Relaxed surfaces of MnFeCo2P2 (Pmc21)

Miller indices refer to the conventional cell with roughly a = 3.5 Å, b = 6.6 Å, c = 5.8 Å. A slab's termination, or an adsorbate's site, needn't be the most stable one. Unless it was free, the lattice is the bulk crystal's, which may come from another functional.

A (102) slab (16 Co, 8 Fe, 8 Mn and 16 P atoms, net moment 44.5 μB), relaxed in RPBE with the first 24 atoms held:
48
Lattice="6.5841 0 0 0 9.1815 0 0 0 22.4012" pbc="T T F"
P 2.539 2.774 5.971
P 4.046 7.365 5.971
Co 2.795 0.343 6.333
Co 3.789 4.934 6.333
Co 4.546 2.302 6.519
Co 2.038 6.893 6.519
Fe 1.262 4.489 6.603
Fe 5.322 9.079 6.603
Mn 0.566 1.92 7.05
Mn 6.018 6.511 7.05
P 5.731 4.033 7.092
P 0.853 8.624 7.092
P 4.082 0.931 8.156
P 2.502 5.521 8.156
Co 2.699 3.002 8.419
Co 3.885 7.593 8.419
Co 2.088 0.43 8.744
Co 4.496 5.021 8.744
Fe 5.333 2.577 8.919
Fe 1.251 7.168 8.919
Mn 0.56 4.571 9.273
Mn 6.024 9.161 9.273
P 0.836 2.1 9.48
P 5.748 6.69 9.48
P 4.096 3.616 10.44
P 2.488 8.207 10.44
Co 3.861 1.087 10.697
Co 2.723 5.678 10.697
Co 2.088 3.102 11.021
Co 4.496 7.692 11.021
Fe 1.217 0.696 11.162
Fe 5.367 5.287 11.162
Mn 6.034 2.689 11.51
Mn 0.551 7.28 11.51
P 5.711 0.213 11.728
P 0.873 4.803 11.728
P 2.508 1.663 12.755
Co 3.923 3.797 12.82
P 4.076 6.254 12.755
Co 2.661 8.388 12.82
Co 4.546 1.21 13.29
Co 2.039 5.801 13.29
Fe 1.293 3.4 13.464
Fe 5.291 7.99 13.464
Mn 0.5 0.762 13.693
Mn 6.084 5.353 13.693
P 5.736 2.926 13.948
P 0.848 7.516 13.948

A (102) slab (16 Co, 8 Fe, 8 Mn and 16 P atoms, net moment 44.6 μB), relaxed in RPBE with the first 24 atoms held:
48
Lattice="6.5841 0 0 0 9.1815 0 0 0 22.4012" pbc="T T F"
P 5.735 2.877 5.931
P 0.849 7.467 5.931
Mn 0.519 0.719 6.189
Mn 6.065 5.31 6.189
Fe 1.286 3.356 6.435
Fe 5.298 7.947 6.435
Co 4.553 1.161 6.608
Co 2.031 5.751 6.608
P 2.522 1.64 7.143
Co 3.915 3.741 7.062
P 4.062 6.23 7.143
Co 2.669 8.331 7.062
P 5.748 0.172 8.156
P 0.836 4.763 8.156
Mn 6.024 2.644 8.362
Mn 0.56 7.234 8.362
Fe 1.251 0.65 8.717
Fe 5.333 5.241 8.717
Co 2.088 3.093 8.891
Co 4.496 7.684 8.891
Co 3.885 1.075 9.216
Co 2.699 5.665 9.216
P 4.082 3.594 9.48
P 2.502 8.185 9.48
P 0.841 2.084 10.397
P 5.743 6.675 10.397
Mn 0.552 4.541 10.674
Mn 6.032 9.132 10.674
Fe 5.335 2.545 10.986
Fe 1.249 7.136 10.986
Co 2.06 0.401 11.144
Co 4.524 4.992 11.144
Co 2.725 2.993 11.464
Co 3.859 7.584 11.464
P 4.078 0.886 11.741
P 2.506 5.477 11.741
Mn 0.568 1.895 12.836
P 5.732 4.001 12.814
Mn 6.016 6.486 12.836
P 0.852 8.592 12.814
Fe 1.261 4.457 13.305
Fe 5.323 9.048 13.305
Co 4.545 2.267 13.375
Co 2.039 6.858 13.375
Co 2.791 0.315 13.555
Co 3.793 4.905 13.555
P 2.539 2.74 13.921
P 4.045 7.331 13.921

A (102) slab with O added as an adsorbate (16 Co, 8 Fe, 8 Mn, 1 O and 16 P atoms, net moment 42.9 μB), relaxed in RPBE with the first 24 atoms held:
49
Lattice="6.5841 0 0 0 9.1815 0 0 0 22.4012" pbc="T T F"
P 5.735 2.877 5.931
P 0.849 7.467 5.931
Mn 0.519 0.719 6.189
Mn 6.065 5.31 6.189
Fe 1.286 3.356 6.435
Fe 5.298 7.947 6.435
Co 4.553 1.161 6.608
Co 2.031 5.751 6.608
P 2.522 1.64 7.143
Co 3.915 3.741 7.062
P 4.062 6.23 7.143
Co 2.669 8.331 7.062
P 5.748 0.172 8.156
P 0.836 4.763 8.156
Mn 6.024 2.644 8.362
Mn 0.56 7.234 8.362
Fe 1.251 0.65 8.717
Fe 5.333 5.241 8.717
Co 2.088 3.093 8.891
Co 4.496 7.684 8.891
Co 3.885 1.075 9.216
Co 2.699 5.665 9.216
P 4.082 3.594 9.48
P 2.502 8.185 9.48
P 0.841 2.093 10.429
P 5.747 6.68 10.391
Mn 6.046 9.141 10.631
Mn 0.558 4.544 10.655
Fe 5.34 2.553 11.002
Fe 1.25 7.147 10.988
Co 2.044 0.409 11.141
Co 4.521 5.007 11.128
Co 2.756 2.939 11.514
Co 3.899 7.644 11.499
P 4.085 0.877 11.723
P 2.507 5.485 11.711
P 5.728 4.043 12.784
Mn 6.021 6.495 12.846
P 0.872 8.54 12.779
Mn 0.543 1.844 13.019
Fe 1.249 4.469 13.237
Fe 5.384 9.122 13.309
Co 4.55 2.265 13.423
Co 2.077 6.835 13.386
Co 2.803 0.243 13.506
Co 3.77 4.873 13.522
P 2.547 2.828 13.934
P 4.078 7.405 13.905
O 5.867 1.352 14.384

A (102) slab (20 Co, 10 Fe, 10 Mn and 20 P atoms, net moment 60.2 μB), relaxed in r2SCAN with the first 20 atoms held:
60
Lattice="6.4672 0 0 0 9.1161 0 0 0 24.6383" pbc="T T F"
Mn 0.553 4.532 10.533
Mn 5.914 9.09 10.533
P 0.821 2.073 10.744
P 5.647 6.631 10.744
P 4 3.583 11.643
P 2.467 8.141 11.643
Co 3.813 1.053 11.936
Co 2.654 5.611 11.936
Co 2.047 3.064 12.249
Co 4.42 7.622 12.249
Fe 1.232 0.635 12.425
Fe 5.235 5.193 12.425
Mn 5.914 2.606 12.785
Mn 0.553 7.164 12.785
P 5.647 0.147 12.995
P 0.821 4.705 12.995
P 2.467 1.657 13.894
P 4 6.215 13.894
Co 3.813 3.686 14.187
Co 2.654 8.244 14.187
P 2.509 2.773 7.199
P 3.959 7.331 7.199
Co 2.74 0.328 7.56
Co 3.727 4.887 7.56
Co 4.457 2.284 7.78
Fe 1.232 4.479 7.788
Co 2.01 6.842 7.78
Fe 5.235 9.037 7.788
Mn 0.57 1.916 8.315
Mn 5.897 6.474 8.315
P 5.617 3.985 8.385
P 0.85 8.543 8.385
P 3.99 0.932 9.39
P 2.477 5.49 9.39
Co 2.665 3.017 9.701
Co 3.802 7.575 9.701
Co 2.023 0.423 10.008
Co 4.444 4.981 10.008
Fe 5.235 2.543 10.167
Fe 1.233 7.101 10.167
Co 4.419 1.128 14.531
Co 2.048 5.686 14.531
Fe 1.212 3.287 14.656
Fe 5.255 7.845 14.656
Mn 0.562 0.699 15.022
Mn 5.905 5.257 15.022
P 5.623 2.797 15.229
P 0.844 7.355 15.229
P 2.478 4.217 16.22
P 3.989 8.775 16.22
Co 2.607 1.737 16.37
Co 3.861 6.295 16.37
Co 4.46 3.756 16.78
Co 2.007 8.314 16.78
Fe 5.171 1.386 16.963
Fe 1.296 5.944 16.963
Mn 0.52 3.263 17.235
Mn 5.948 7.821 17.235
P 0.806 0.842 17.488
P 5.661 5.4 17.488

A (010) slab (8 Co, 4 Fe, 4 Mn and 8 P atoms, net moment 26.5 μB), relaxed in r2SCAN:
24
Lattice="3.4638 0 0 0 5.9254 0 0 0 26.0549" pbc="T T F"
P 0 4.657 6.979
Co 1.732 0.204 7.368
Co 0 2.432 7.739
Fe 1.732 4.009 8.46
P 1.732 1.755 8.941
Mn 0 5.898 9.221
Mn 0 3.003 10.324
P 1.732 4.75 10.64
Fe 1.732 1.051 11.017
Co 0 5.26 11.849
P 0 1.505 12.249
Co 1.732 3.359 12.457
Co 1.732 0.397 13.598
P 0 4.468 13.806
Co 0 2.297 14.206
Fe 1.732 4.014 15.038
P 1.732 1.787 15.415
Mn 0 0.041 15.731
Mn 0 2.935 16.834
P 1.732 4.718 17.114
Fe 1.732 1.047 17.595
Co 0 5.395 18.316
Co 1.732 3.167 18.687
P 0 1.695 19.076

A (121) slab (20 Co, 10 Fe, 10 Mn and 20 P atoms, net moment 62.7 μB), relaxed in r2SCAN with the first 18 atoms held:
60
Lattice="6.8636 0 0 -3.3674 8.8087 0 0 0 24.2407" pbc="T T F"
P 3.044 3.328 10.423
P 0.486 5.468 10.366
Fe 1.779 1.561 10.514
Co -0.573 1.731 11.531
P 4.175 6.575 11.594
P 1.617 8.795 11.611
Mn -0.775 8.186 11.875
Co 1.223 3.676 12.028
Co 3.732 4.488 12.044
Fe -0.779 5.515 12.134
Mn 1.783 6.358 12.222
Co 3.781 1.81 12.339
P 1.295 1.297 12.618
P -1.262 3.438 12.561
Fe 3.527 8.339 12.71
Co 1.175 8.509 13.726
P 2.427 4.544 13.79
P -0.131 6.764 13.806
P 4.182 1.821 7.162
P 1.459 4.082 7.179
Co 2.858 5.724 7.187
Mn -0.819 3.38 7.593
Co 0.261 8.56 7.638
Fe 6.08 0.752 7.671
Mn 1.776 1.64 7.811
Co -2.211 7.688 7.776
Co 0.291 5.834 8.025
P 2.132 7.469 8.034
P -2.035 5.419 8.081
Fe 3.515 3.629 8.242
P -0.12 2.008 9.435
Co 1.181 3.757 9.358
P -0.971 8.596 9.41
Mn 4.336 1.434 9.646
Co 2.964 5.681 9.865
Co -1.397 6.504 9.865
Fe 0.966 7.563 9.894
Mn 3.479 8.388 9.98
Co -1.394 3.809 10.175
Mn 4.342 6.17 14.073
Co -0.504 1.695 14.194
Co 1.998 2.456 14.265
Fe 4.329 3.514 14.372
Mn 0.047 4.31 14.453
Co -1.275 8.602 14.556
P 3.902 1.422 14.728
P 3.048 8.141 14.816
Fe 1.719 6.307 14.892
Co -0.563 6.545 16
P 0.812 2.542 16.127
P 4.976 4.805 16.13
Mn 2.634 4.212 16.232
Co 1.228 8.473 16.317
Co 0.233 0.498 16.434
Mn 5.314 2.368 16.548
Co 3.717 6.747 16.498
Fe 2.71 1.46 16.556
Fe 0.191 4.481 17.033
P -1.339 8.252 16.972
P 1.514 6.278 17.105

A (011) slab (12 Co, 6 Fe, 6 Mn and 12 P atoms, net moment 35.7 μB), relaxed in r2SCAN with the first 12 atoms held:
36
Lattice="3.4638 0 0 0 8.7713 0 0 0 26.2357" pbc="T T F"
P 1.732 2.612 11.549
Mn 0 4.438 11.509
Co 1.732 0.318 11.759
Co 0 7.065 12.164
P 1.732 5.823 12.625
Co 0 2.045 12.746
P 0 0.066 13.477
Fe 1.732 3.802 13.458
Fe 1.732 7.621 13.977
Mn 0 5.624 14.441
P 0 3.198 14.626
Co 1.732 1.464 14.727
P 1.732 7.398 7.107
Mn 0 0.465 7.25
Co 1.732 5.225 7.734
Co 0 3.108 7.787
P 1.732 1.89 8.22
Co 0 6.913 8.378
P 0 4.884 9.112
Fe 1.732 8.607 9.08
Fe 1.732 3.629 9.622
Mn 0 1.662 10.076
Co 1.732 6.239 10.303
P 0 8.005 10.272
P 1.732 6.628 15.89
Mn 0 8.445 15.879
Co 1.732 4.322 16.162
Co 0 2.297 16.554
P 1.732 1.015 17.018
Co 0 6.032 17.019
Fe 1.732 7.725 17.816
P 0 4.052 17.928
Fe 1.732 2.744 18.443
Mn 0 0.708 18.72
Co 1.732 5.336 18.7
P 0 7.05 19.016
